Relaxed crystal structures

SrZn(SO3)2 (P21/c), relaxed in r2SCAN:
{"group": "P2_1/c", "cell": {"a": 4.641, "b": 14.767, "c": 9.737, "beta": 110.35}, "sites": [["Sr", "4e", 0.2137, 0.1154, 0.4279], ["Zn", "4e", -0.0348, 0.154, 0.7529], ["S", "4e", 0.1572, 0.6995, 0.4617], ["S", "4e", 0.5239, 0.5179, 0.7404], ["O", "4e", 0.0189, 0.2201, 0.9308], ["O", "4e", 0.1992, 0.529, 0.7495], ["O", "4e", 0.0901, 0.1853, 0.1851], ["O", "4e", 0.2762, 0.7033, 0.9444], ["O", "4e", 0.3121, 0.5371, 0.1199], ["O", "4e", 0.3439, 0.115, 0.7185]]}

SrCa(CO3)2 (P21/m), relaxed in r2SCAN:
{"group": "P2_1/m", "cell": {"a": 5.838, "b": 5.042, "c": 8.183, "beta": 89.88}, "sites": [["Sr", "2e", 0.7583, 0.25, 0.4127], ["Ca", "2e", 0.26, 0.25, 0.0813], ["C", "2e", 0.9087, 0.25, 0.771], ["C", "2e", 0.4163, 0.25, 0.7487], ["O", "2e", 0.9073, 0.25, 0.9272], ["O", "2e", 0.3998, 0.25, 0.5922], ["O", "4f", 0.9037, 0.4712, 0.6917], ["O", "4f", 0.418, 0.4702, 0.8282]]}
